Relaxed structures from a DFT study of interstitial H in amorphous In-Ga-Zn oxide (In:Ga:Zn = 4:1:1)

They can include metastable forms and reference structures, such as a clean host or a free molecule. Learned potentials proposed many of the starting structures, and made any amorphous part.

A periodic cell (Ga12HIn48O102Zn12, charge +1), relaxed in r2SCAN:
175
Lattice="13.1748 0 0 0 13.1748 0 0 0 13.1748" pbc="T T T"
In 1.134 4.094 0.125
O 1.955 10.704 0.095
In 8.888 4.812 0.202
O 10.177 3.085 0.43
Ga 11.379 10.075 0.517
In 4.578 4.72 0.633
Ga 1.376 6.938 0.559
O 12.696 8.709 0.605
O 1.906 2.125 0.736
O 9.629 9.848 0.767
In 5.693 12.444 0.771
Zn 9.647 1.179 0.923
O 2.514 5.409 1.024
O 9.949 6.65 1.041
Zn 0.681 11.928 1.104
Ga 6.704 2.279 1.226
O 3.973 8.565 1.266
Ga 3.067 10.138 1.531
O 7.491 8.224 1.638
O 7.5 11.938 1.817
O 12.274 10.91 1.908
In 11.531 2.857 1.985
O 5.486 3.441 2.024
O 4.415 11.306 2.014
O 11.137 0.865 2.239
O 8.321 1.987 2.245
O 8.15 4.946 2.231
O 1.401 7.649 2.21
O 5.744 0.812 2.342
O 4.846 6.113 2.285
Ga 0.229 9.142 2.397
O 0.11 3.757 2.481
In 8.488 10.248 2.495
In 5.586 8.138 2.571
O 1.646 10.39 2.724
O 0.735 13.14 2.733
In 1.342 1.973 2.777
In 8.827 6.881 2.807
In 2.907 6.562 3.142
In 7.993 0.215 3.278
In 6.282 4.869 3.32
In 11.654 12.364 3.323
O 3.205 2.491 3.458
Zn 8.972 3.604 3.455
O 6.485 9.784 3.611
Ga 4.604 1.324 3.685
O 9.6 11.914 3.682
O 9.335 8.737 3.776
O 10.799 3.24 4.032
O 12.623 8.582 3.951
In 5.298 11.444 3.998
O 6.812 6.911 4.126
O 4.074 7.933 4.346
In 1.667 12.002 4.261
O 3.757 12.873 4.338
O 9.892 5.997 4.394
O 1.853 5.472 4.556
In 12.644 4.227 4.676
O 0.822 2.594 4.84
O 7.65 4.077 4.799
O 6.778 12.66 4.782
O 4.774 4.766 4.954
In 11.105 7.514 4.983
O 12.734 11.526 4.982
In 2.91 3.699 5.107
In 7.615 8.705 5.084
O 5.339 2.029 5.204
O 8.793 1.041 5.403
O 2.171 10.382 5.54
Zn 9.114 12.139 5.593
In 5.256 6.628 5.748
In 0.266 9.501 5.671
Zn 8.642 5.567 5.888
O 12.415 5.892 5.892
O 1.663 0.165 5.951
Zn 6.123 3.714 5.975
O 8.132 10.489 6.048
O 4.815 11.021 6.145
In 10.136 2.426 6.177
In 3.701 9.139 6.168
In 6.784 0.954 6.331
Ga 0.524 1.57 6.36
O 11.459 8.922 6.446
O 12.033 0.743 6.626
O 8.803 7.665 6.555
O 5.938 8.548 6.556
In 3.543 12.708 6.627
O 12.043 3.238 6.676
In 1.517 6.095 6.695
O 2.131 4.084 6.949
O 6.77 5.691 7.01
O 3.617 7.027 7.039
O 0.882 8.001 7.011
In 12.281 11.949 7.145
O 9.471 4.264 7.226
O 10.239 11.671 7.156
In 9.614 9.577 7.346
In 6.505 10.772 7.428
O 6.572 2.776 7.636
O 5.015 0.587 7.653
In 11.667 4.94 7.843
O 0.284 10.411 7.84
O 7.447 12.737 7.826
In 7.249 7.611 8.062
O 9.81 1.362 8.2
O 0.863 1.702 8.251
O 3.321 9.336 8.326
In 12.417 8.303 8.386
O 2.596 12.152 8.397
Zn 4.795 2.397 8.501
In 7.669 4.348 8.541
O 0.559 5.566 8.634
O 7.791 9.582 8.65
Zn 9.244 12.515 8.595
In 11.879 1.617 8.707
Ga 1.938 10.445 8.725
O 11.088 6.639 8.797
Ga 3.918 7.658 8.822
In 1.37 3.634 8.981
O 10.797 9.454 9.022
Ga 6.122 0.012 9.229
O 5.646 11.406 9.318
O 3.338 3.159 9.372
O 8.094 6.258 9.433
O 5.657 7.765 9.544
O 12.426 12.865 9.481
O 12.162 3.513 9.559
In 1.326 13.141 9.64
Ga 9.105 1.776 9.849
O 3.09 6.458 9.861
O 5.926 4.444 10.077
O 5.235 1.353 10.244
O 0.224 8.264 10.231
O 7.692 0.692 10.302
O 8.44 3.386 10.288
O 9.582 11.878 10.424
In 9.864 6.514 10.457
O 1.619 10.95 10.519
In 1.115 6.456 10.605
In 3.839 4.668 10.715
In 6.232 9.946 10.691
O 10.688 1.485 10.802
In 9.939 9.83 10.786
In 6.452 6.304 10.927
O 1.801 1.291 11.112
O 1.683 4.505 11.212
In 6.534 2.667 11.35
O 8.017 9.161 11.382
Zn 3.676 1.576 11.488
In 11.29 3.344 11.543
O 4.371 9.536 11.499
In 11.393 12.681 11.461
Zn 3.232 11.057 11.728
H 4.885 12.681 11.704
O 10.486 8.005 11.781
In 0.599 9.559 11.845
O 10.553 5.19 11.877
O 11.772 10.58 11.934
In 8.124 12.626 11.991
O 4.394 3.249 12.247
O 4.763 6.173 12.235
O 8.032 6.344 12.186
O 6.461 11.503 12.177
O 4.08 12.804 12.243
O 1.961 7.839 12.261
Zn 3.952 7.972 12.502
Ga 0.813 1.305 12.666
O 12.778 2.731 12.82
O 13.096 12.926 12.752
O 6.762 1.002 13
O 0.024 5.934 12.973
O 9.881 12.896 12.969
O 7.16 3.639 13.074
Zn 11.507 6.82 13.093
In 8.664 8.132 13.088

A periodic cell (Ga12HIn48O102Zn12, charge +1), relaxed in HSE06:
175
Lattice="13.1748 0 0 0 13.1748 0 0 0 13.1748" pbc="T T T"
In 1.151 4.093 0.039
O 1.956 10.703 0.092
In 8.889 4.823 0.206
O 10.212 3.114 0.48
Ga 11.384 10.074 0.522
In 4.545 4.741 0.632
Ga 1.36 6.913 0.554
O 12.701 8.714 0.612
O 1.856 2.155 0.761
O 9.638 9.834 0.774
In 5.717 12.452 0.78
Zn 9.678 1.198 0.912
O 2.496 5.388 0.989
O 9.935 6.654 1.031
Zn 0.676 11.933 1.112
Ga 6.697 2.273 1.216
O 3.984 8.581 1.273
Ga 3.079 10.154 1.521
O 7.49 8.231 1.627
O 12.274 10.908 1.916
O 7.49 11.933 1.86
O 5.504 3.486 1.986
O 4.433 11.311 2.001
In 11.48 2.863 2.073
O 8.31 1.967 2.243
O 8.145 4.974 2.228
O 1.417 7.651 2.191
O 5.715 0.84 2.314
O 11.146 0.863 2.261
O 4.823 6.135 2.28
Ga 0.243 9.137 2.393
In 8.483 10.242 2.486
O 0.047 3.705 2.616
In 5.598 8.146 2.562
O 1.654 10.39 2.711
In 1.324 1.979 2.801
In 8.837 6.899 2.802
O 0.754 13.142 2.759
In 2.922 6.623 3.151
In 8.015 0.211 3.285
In 6.273 4.902 3.301
In 11.655 12.354 3.326
Zn 8.906 3.586 3.434
O 3.186 2.472 3.482
O 6.476 9.777 3.609
Ga 4.588 1.3 3.686
O 9.611 11.934 3.7
O 9.305 8.753 3.757
O 12.653 8.567 3.955
In 5.319 11.441 3.982
O 10.713 3.23 4.079
O 6.806 6.92 4.119
O 4.096 7.958 4.345
In 1.689 11.976 4.253
O 3.776 12.839 4.327
O 9.898 6.036 4.393
O 1.925 5.53 4.566
O 7.632 4.112 4.79
In 12.564 4.12 4.75
O 6.775 12.669 4.76
O 0.836 2.583 4.918
O 4.786 4.777 4.938
In 11.172 7.472 4.985
O 12.741 11.513 4.976
In 2.912 3.738 5.078
In 7.61 8.707 5.077
O 5.336 2.01 5.193
O 8.754 1.059 5.425
O 2.172 10.345 5.521
Zn 9.096 12.142 5.608
In 5.253 6.633 5.742
In 0.271 9.49 5.675
O 1.735 0.119 5.934
Zn 6.114 3.701 5.943
Zn 8.62 5.607 5.882
O 12.429 5.831 5.891
O 8.13 10.48 6.044
In 9.992 2.499 6.222
In 3.722 9.146 6.161
O 4.832 11.018 6.151
In 6.754 0.939 6.322
Ga 0.608 1.484 6.379
O 11.45 8.901 6.431
O 8.774 7.668 6.554
O 5.935 8.551 6.552
In 3.572 12.67 6.648
O 12.127 0.698 6.676
O 11.915 3.213 6.712
In 1.522 6.103 6.667
O 2.188 4.124 6.934
O 6.734 5.72 7.025
O 3.618 7.055 7.021
O 0.831 7.976 7.008
In 12.263 11.909 7.121
O 9.396 4.301 7.241
O 10.233 11.658 7.168
In 9.607 9.561 7.329
In 6.519 10.76 7.432
O 6.553 2.787 7.612
O 5.014 0.575 7.665
O 0.272 10.406 7.839
O 7.443 12.723 7.79
In 11.68 4.926 7.872
In 7.239 7.618 8.062
O 9.822 1.366 8.199
O 0.904 1.724 8.253
O 3.296 9.337 8.311
In 12.399 8.294 8.387
O 2.568 12.158 8.401
Zn 4.805 2.391 8.505
In 7.613 4.373 8.534
O 0.573 5.547 8.616
O 7.801 9.575 8.629
Zn 9.233 12.512 8.61
In 11.891 1.629 8.664
Ga 1.924 10.449 8.729
O 11.103 6.616 8.809
Ga 3.933 7.673 8.801
In 1.424 3.652 8.926
O 10.77 9.411 9.011
Ga 6.149 0.008 9.223
O 5.684 11.403 9.328
O 3.357 3.171 9.377
O 8.083 6.271 9.441
O 12.136 3.503 9.544
O 5.658 7.776 9.541
O 12.442 12.93 9.543
In 1.327 13.159 9.65
Ga 9.099 1.779 9.838
O 3.113 6.467 9.836
O 5.915 4.486 10.086
O 7.737 0.613 10.245
O 5.291 1.373 10.242
O 8.358 3.355 10.243
O 0.215 8.259 10.228
In 9.854 6.513 10.442
O 9.616 11.86 10.434
In 1.151 6.48 10.55
O 1.615 10.93 10.521
In 3.847 4.681 10.711
In 6.243 9.967 10.726
O 10.642 1.505 10.831
In 9.956 9.826 10.784
In 6.445 6.333 10.931
O 1.856 1.235 11.152
O 1.697 4.547 11.177
In 6.526 2.715 11.351
O 8.03 9.175 11.377
Zn 3.73 1.551 11.501
In 11.293 3.346 11.527
O 4.392 9.545 11.519
In 11.392 12.697 11.472
Zn 3.229 11.058 11.725
H 4.939 12.635 11.724
O 10.499 5.162 11.846
O 10.473 7.991 11.766
In 0.598 9.552 11.844
O 11.782 10.578 11.943
In 8.135 12.643 11.975
O 4.401 3.266 12.244
O 4.758 6.179 12.234
O 7.999 6.354 12.207
O 6.499 11.504 12.204
O 4.124 12.783 12.235
O 1.942 7.824 12.257
Zn 3.938 7.981 12.511
Ga 0.816 1.306 12.667
O 12.814 2.751 12.729
O 13.08 12.945 12.777
O 6.765 0.997 12.989
O 13.172 5.907 13.018
O 9.874 12.904 12.965
O 7.22 3.602 13.067
Zn 11.493 6.811 13.085
In 8.658 8.136 13.079

A periodic cell (Ga12HIn48O102Zn12, charge +1), relaxed in r2SCAN:
175
Lattice="13.1748 0 0 0 13.1748 0 0 0 13.1748" pbc="T T T"
In 1.12 4.096 0.108
O 1.881 10.645 0.14
In 8.88 4.811 0.195
O 10.172 3.084 0.425
Ga 11.351 10.086 0.505
In 4.559 4.716 0.633
Ga 1.348 6.928 0.554
O 12.639 8.697 0.6
In 5.348 12.601 0.613
O 1.9 2.144 0.723
O 9.609 9.851 0.832
Zn 9.657 1.19 0.876
H 7.524 11.572 0.895
O 2.5 5.415 1.013
O 9.946 6.64 1.055
Zn 0.669 11.953 1.06
Ga 6.695 2.276 1.195
O 3.92 8.498 1.345
Ga 3.039 10.107 1.554
O 7.521 8.196 1.691
O 12.274 10.917 1.889
O 7.479 11.797 1.85
In 11.541 2.838 1.966
O 5.472 3.415 2.016
O 4.42 11.25 2.004
O 11.112 0.847 2.224
O 8.309 1.963 2.205
O 8.132 4.915 2.229
O 1.335 7.633 2.205
O 5.737 0.762 2.297
O 4.853 6.09 2.302
Ga 0.199 9.149 2.389
O 0.101 3.761 2.47
In 5.604 8.118 2.593
In 8.571 10.155 2.634
O 0.731 13.132 2.708
In 1.338 1.972 2.757
In 8.832 6.825 2.833
O 1.645 10.345 2.783
In 2.911 6.629 3.108
In 8.031 0.24 3.278
In 6.264 4.832 3.336
In 11.674 12.367 3.317
O 3.2 2.455 3.478
Zn 8.979 3.616 3.457
O 6.524 9.75 3.641
Ga 4.612 1.294 3.663
O 9.593 11.897 3.662
O 9.367 8.653 3.866
O 10.784 3.198 4.016
O 12.602 8.607 3.955
In 5.308 11.407 3.972
O 6.806 6.875 4.156
In 1.675 11.998 4.242
O 3.781 12.84 4.323
O 9.914 5.946 4.408
O 4.096 7.94 4.37
O 1.892 5.526 4.533
In 12.595 4.196 4.685
O 6.821 12.61 4.716
O 0.776 2.573 4.803
O 7.66 4.071 4.809
O 4.774 4.723 4.988
In 11.117 7.492 4.984
O 12.737 11.534 4.98
O 5.439 1.991 5.13
In 2.87 3.727 5.071
In 7.591 8.648 5.142
O 8.792 1.018 5.383
O 2.191 10.42 5.584
Zn 9.097 12.107 5.585
In 0.274 9.517 5.666
In 5.232 6.597 5.778
O 1.693 0.181 5.912
Zn 8.635 5.57 5.912
O 12.42 5.88 5.885
Zn 6.134 3.674 5.981
O 8.132 10.456 6.048
In 10.088 2.438 6.18
In 3.704 9.137 6.192
O 4.856 11.008 6.164
In 6.778 0.901 6.314
Ga 0.545 1.562 6.346
O 11.466 8.904 6.45
O 12.053 0.735 6.622
O 8.799 7.619 6.586
O 5.929 8.527 6.605
In 3.529 12.651 6.618
O 11.99 3.239 6.677
In 1.485 6.1 6.672
O 1.974 4.058 6.871
O 6.748 5.689 7.039
O 0.886 8.013 6.996
O 3.601 7.022 7.061
O 10.234 11.669 7.139
O 9.446 4.264 7.245
In 12.276 11.948 7.169
In 9.635 9.557 7.338
In 6.524 10.732 7.487
O 4.992 0.57 7.63
O 6.578 2.743 7.635
O 0.288 10.413 7.845
O 7.417 12.714 7.818
In 11.653 4.948 7.85
In 7.244 7.611 8.109
O 9.799 1.356 8.179
O 0.863 1.703 8.235
O 3.318 9.345 8.348
In 12.426 8.313 8.388
O 2.584 12.161 8.406
Zn 4.766 2.388 8.47
In 7.63 4.356 8.55
O 0.543 5.582 8.634
O 7.874 9.565 8.649
Zn 9.226 12.518 8.564
In 11.877 1.622 8.676
O 11.076 6.656 8.797
Ga 3.913 7.661 8.84
Ga 1.933 10.455 8.753
In 1.351 3.638 8.97
O 10.831 9.504 9.021
Ga 6.057 0.03 9.226
O 3.362 3.336 9.198
O 5.719 11.402 9.413
O 12.144 3.511 9.549
O 8.081 6.258 9.466
O 12.414 12.875 9.474
O 5.641 7.797 9.583
In 1.324 13.162 9.656
Ga 9.092 1.811 9.812
O 3.086 6.489 9.905
O 5.921 4.473 10.094
O 7.641 0.754 10.245
O 5.169 1.381 10.219
O 0.223 8.275 10.233
O 8.433 3.408 10.284
O 9.527 11.897 10.402
In 9.859 6.514 10.462
O 1.605 10.975 10.54
In 1.103 6.458 10.606
In 3.821 4.661 10.71
In 9.873 9.834 10.743
O 10.65 1.487 10.797
In 6.176 10.016 10.894
O 1.8 1.399 11.046
In 6.433 6.332 10.955
O 1.668 4.498 11.194
In 6.486 2.698 11.322
O 7.974 9.15 11.399
In 11.361 12.685 11.447
In 11.283 3.343 11.535
Zn 3.715 1.444 11.629
O 4.32 9.625 11.655
O 10.448 8.027 11.782
In 0.585 9.566 11.847
Zn 3.191 11.2 11.799
O 10.538 5.188 11.878
O 11.725 10.593 11.926
In 8.067 12.723 11.896
O 4.375 3.245 12.239
O 8.007 6.357 12.223
O 4.748 6.189 12.258
O 1.938 7.84 12.269
Zn 3.913 7.976 12.533
O 6.622 11.422 12.503
O 3.764 12.888 12.492
Ga 0.843 1.319 12.618
O 13.1 12.948 12.699
O 12.766 2.721 12.815
O 0.003 5.933 12.945
O 9.812 12.883 12.949
O 6.698 1.017 12.951
O 7.161 3.628 13.059
Zn 11.499 6.851 13.107
In 8.658 8.138 13.113

A periodic cell (Ga12HIn48O102Zn12, charge +1), relaxed in HSE06:
175
Lattice="13.1748 0 0 0 13.1748 0 0 0 13.1748" pbc="T T T"
O 1.925 10.674 0.136
In 8.818 4.872 0.224
Zn 9.07 1.46 0.388
O 10.108 3.095 0.462
Ga 1.337 6.89 0.543
Ga 11.41 10.025 0.542
In 4.526 4.734 0.636
O 12.701 8.665 0.621
In 5.49 12.52 0.565
O 1.783 2.173 0.774
O 9.667 9.826 0.858
O 2.458 5.357 0.963
O 9.92 6.649 1.045
Zn 0.675 11.93 1.106
H 8.593 12.155 1.086
Ga 6.582 2.305 1.273
O 3.959 8.54 1.316
Ga 3.108 10.153 1.531
O 7.537 8.229 1.69
O 7.893 12.04 1.768
O 12.317 10.852 1.94
O 5.51 0.863 2.018
O 4.569 11.203 1.965
In 11.19 2.547 2.144
O 5.396 3.496 2.08
O 8.086 5.003 2.247
O 1.398 7.638 2.177
O 8.196 2.048 2.268
O 4.832 6.166 2.262
Ga 0.267 9.134 2.405
O 10.699 0.645 2.639
O 12.92 3.51 2.598
In 5.627 8.187 2.568
In 8.585 10.182 2.63
In 1.215 1.977 2.794
In 8.863 6.86 2.835
O 1.708 10.374 2.761
O 0.641 13.123 2.785
In 2.956 6.705 3.124
In 8.579 0.283 3.317
In 6.221 4.935 3.326
In 11.699 12.2 3.438
Ga 4.545 1.298 3.542
O 3.098 2.432 3.463
Zn 8.803 3.624 3.461
O 6.601 9.818 3.595
O 9.374 8.643 3.857
In 5.41 11.485 3.934
O 9.7 11.653 3.873
O 12.681 8.58 3.981
O 10.55 3.151 4.144
O 6.776 6.931 4.156
In 1.727 11.98 4.241
O 3.809 12.816 4.216
O 4.138 8.009 4.343
O 9.935 5.972 4.417
O 1.948 5.588 4.508
O 6.943 12.724 4.484
In 12.397 4.07 4.716
O 7.581 4.17 4.836
O 0.768 2.624 4.908
O 5.385 1.957 5.035
In 2.85 3.762 4.998
O 4.752 4.764 4.958
In 11.168 7.481 4.975
In 7.606 8.655 5.12
O 12.808 11.483 5.07
O 8.813 0.999 5.445
O 2.201 10.402 5.593
In 0.298 9.496 5.71
Zn 9.049 12.078 5.705
O 1.825 0.217 5.838
In 5.223 6.617 5.779
Zn 6.051 3.631 5.91
Zn 8.611 5.615 5.915
O 12.427 5.793 5.865
O 8.121 10.41 6.077
O 4.891 11.059 6.099
In 6.732 0.853 6.176
In 3.751 9.176 6.16
In 9.909 2.52 6.268
Ga 0.622 1.484 6.353
O 11.452 8.884 6.451
In 1.46 6.092 6.598
O 8.762 7.614 6.593
O 5.924 8.566 6.588
In 3.565 12.641 6.626
O 12.177 0.649 6.69
O 11.85 3.192 6.715
O 2.186 4.151 6.873
O 3.593 7.092 7.013
O 0.833 7.964 7.016
O 6.674 5.747 7.089
O 10.216 11.629 7.246
In 12.239 11.878 7.218
O 9.346 4.311 7.281
In 9.613 9.517 7.363
In 6.512 10.692 7.459
O 5.006 0.571 7.614
O 6.56 2.755 7.556
O 7.406 12.666 7.651
In 11.65 4.912 7.882
O 0.273 10.383 7.895
In 7.223 7.603 8.108
O 9.818 1.367 8.21
O 0.898 1.763 8.231
O 3.319 9.371 8.323
In 12.412 8.283 8.399
O 2.516 12.186 8.365
Zn 4.838 2.377 8.491
In 7.543 4.368 8.541
In 11.892 1.646 8.615
O 0.538 5.507 8.601
Zn 9.159 12.525 8.625
O 7.831 9.54 8.659
O 11.1 6.616 8.817
Ga 3.909 7.682 8.799
Ga 1.938 10.466 8.759
In 1.496 3.672 8.853
O 10.792 9.392 9.033
Ga 6.109 13.173 9.16
O 3.41 3.226 9.301
O 5.71 11.383 9.333
O 11.931 3.495 9.537
O 8.063 6.253 9.487
O 5.629 7.813 9.58
O 12.416 12.994 9.599
In 1.312 0.009 9.659
Ga 9.06 1.775 9.829
O 3.092 6.462 9.82
O 7.783 0.453 10.047
O 5.889 4.518 10.099
O 5.332 1.375 10.232
O 0.228 8.261 10.236
O 8.262 3.31 10.259
In 9.851 6.514 10.443
O 9.666 11.829 10.449
In 1.134 6.465 10.543
O 1.637 10.969 10.544
In 3.822 4.668 10.721
In 9.988 9.806 10.801
In 6.191 9.969 10.789
O 10.47 1.481 10.982
In 6.406 6.356 10.958
O 1.861 1.286 11.116
O 1.685 4.529 11.138
In 6.463 2.784 11.389
O 8.033 9.244 11.417
In 11.22 3.341 11.529
Zn 3.782 1.402 11.59
O 4.346 9.598 11.594
In 11.343 12.725 11.557
O 10.455 7.982 11.792
Zn 3.259 11.205 11.779
In 8.12 12.546 11.804
O 10.416 5.154 11.869
In 0.64 9.557 11.85
O 11.791 10.586 11.983
O 4.383 3.232 12.247
O 4.709 6.176 12.237
O 7.931 6.413 12.259
O 1.934 7.808 12.258
O 6.546 11.442 12.323
Zn 3.909 7.991 12.528
O 3.901 12.867 12.47
Ga 0.825 1.309 12.627
O 12.794 2.731 12.626
O 13.028 12.986 12.838
O 7.098 1.131 12.912
O 13.153 5.899 12.966
O 9.725 12.902 13.048
O 7.058 3.723 13.147
Zn 11.479 6.798 13.111
In 8.646 8.174 13.108
In 1.102 4.077 13.163

A periodic cell (Ga12HIn48O102Zn12, charge +1), relaxed in r2SCAN:
175
Lattice="13.1748 0 0 0 13.1748 0 0 0 13.1748" pbc="T T T"
In 1.134 4.096 0.109
O 1.926 10.661 0.126
In 8.885 4.794 0.199
O 10.192 3.079 0.416
Ga 11.395 10.061 0.52
In 4.584 4.686 0.63
Ga 1.348 6.945 0.553
O 12.702 8.691 0.614
O 1.925 2.15 0.716
O 9.635 9.85 0.738
In 5.619 12.467 0.677
Zn 9.662 1.173 0.922
O 2.518 5.426 0.996
O 9.954 6.633 1.043
Zn 0.684 11.954 1.08
Ga 6.71 2.262 1.223
O 3.968 8.544 1.278
O 7.49 8.223 1.618
Ga 3.05 10.124 1.565
O 7.457 11.931 1.781
O 12.288 10.913 1.9
In 11.529 2.864 1.986
O 5.486 3.419 2.034
O 4.455 11.223 2.01
O 11.162 0.866 2.224
O 8.329 1.975 2.239
O 8.148 4.939 2.23
O 1.396 7.651 2.202
O 5.754 0.8 2.339
O 4.857 6.102 2.275
O 0.115 3.774 2.423
Ga 0.229 9.146 2.4
In 8.466 10.249 2.461
In 5.595 8.135 2.581
In 1.335 1.972 2.74
O 0.742 13.133 2.711
In 8.824 6.873 2.803
O 1.653 10.365 2.773
In 2.916 6.569 3.109
In 7.95 0.194 3.246
In 6.278 4.859 3.32
In 11.648 12.363 3.313
O 3.192 2.489 3.452
Zn 8.955 3.583 3.453
O 6.503 9.775 3.613
Ga 4.601 1.331 3.666
O 9.588 11.916 3.657
O 9.333 8.738 3.754
O 10.79 3.253 4.01
O 12.617 8.59 3.951
In 5.304 11.446 3.959
O 6.811 6.907 4.124
O 4.071 7.933 4.341
In 1.663 12.018 4.257
O 3.755 12.873 4.31
O 9.876 6.01 4.41
O 1.855 5.493 4.519
In 12.624 4.227 4.668
O 0.762 2.573 4.774
O 7.641 4.072 4.801
O 6.785 12.637 4.791
O 4.762 4.756 4.962
In 11.096 7.529 4.976
O 12.728 11.543 4.985
In 2.881 3.712 5.078
In 7.625 8.705 5.08
O 5.345 2.011 5.193
O 8.79 1.038 5.403
O 2.161 10.414 5.572
Zn 9.122 12.144 5.575
In 5.249 6.625 5.739
In 0.258 9.522 5.664
O 1.671 0.208 5.929
Zn 8.628 5.56 5.892
O 12.407 5.902 5.878
Zn 6.107 3.695 5.973
O 8.146 10.49 6.048
O 4.8 11.018 6.109
In 10.115 2.424 6.19
In 3.684 9.141 6.161
In 6.787 0.947 6.335
Ga 0.516 1.604 6.342
O 11.459 8.93 6.445
O 12.04 0.75 6.644
In 1.467 6.105 6.648
O 8.797 7.686 6.572
O 5.928 8.546 6.551
In 3.54 12.716 6.595
O 12.018 3.248 6.653
O 1.936 4.055 6.848
O 6.762 5.703 7.013
O 3.606 7.011 7.035
O 0.887 8.02 6.991
O 9.459 4.268 7.233
O 10.241 11.679 7.159
In 12.288 11.958 7.164
In 9.617 9.589 7.348
In 6.484 10.806 7.373
O 5.008 0.574 7.647
O 6.581 2.768 7.627
In 11.652 4.944 7.837
O 7.43 12.731 7.843
O 0.278 10.412 7.871
In 7.232 7.617 8.055
O 9.8 1.351 8.205
O 0.863 1.725 8.24
O 3.324 9.331 8.333
In 12.426 8.302 8.384
O 2.583 12.16 8.365
Zn 4.781 2.372 8.486
In 7.654 4.344 8.547
O 0.56 5.604 8.625
O 7.732 9.614 8.642
Zn 9.228 12.5 8.604
In 11.872 1.614 8.709
Ga 1.948 10.458 8.729
O 11.087 6.642 8.796
Ga 3.912 7.64 8.801
In 1.358 3.66 8.955
O 10.784 9.428 9.021
O 3.375 3.365 9.147
Ga 6.085 0.002 9.263
O 5.595 11.394 9.291
O 8.081 6.269 9.427
O 12.155 3.523 9.533
O 12.469 12.877 9.491
In 1.372 0.038 9.604
O 5.644 7.836 9.584
Ga 9.084 1.744 9.857
O 3.128 6.498 9.928
O 5.941 4.463 10.09
O 5.209 1.377 10.231
O 0.248 8.281 10.226
O 7.685 0.638 10.315
O 8.419 3.356 10.285
O 9.603 11.86 10.431
In 9.854 6.531 10.452
In 6.399 9.948 10.531
O 1.716 10.934 10.544
In 1.125 6.458 10.592
In 3.842 4.626 10.702
O 10.688 1.483 10.787
In 10.011 9.828 10.818
In 6.456 6.318 10.932
O 1.923 1.318 11.08
O 1.692 4.497 11.179
In 6.526 2.664 11.346
O 8.087 9.051 11.304
In 11.294 3.344 11.526
In 11.416 12.696 11.463
Zn 3.817 1.377 11.739
O 10.53 7.99 11.791
In 0.633 9.566 11.844
O 4.543 9.629 11.796
Zn 3.167 11.342 11.812
O 10.54 5.182 11.859
O 11.811 10.587 11.944
In 8.123 12.592 12.026
O 4.398 3.225 12.243
O 4.786 6.154 12.248
O 8.04 6.329 12.187
O 6.558 11.33 12.21
O 1.978 7.843 12.26
H 5.068 9.982 12.537
Ga 0.887 1.318 12.603
Zn 3.918 7.868 12.569
O 3.954 12.845 12.604
O 12.814 2.718 12.746
O 13.155 12.941 12.701
O 0.031 5.937 12.924
O 6.79 0.997 12.981
O 9.902 12.893 12.966
O 7.147 3.634 13.082
Zn 11.506 6.792 13.087
In 8.684 8.116 13.082
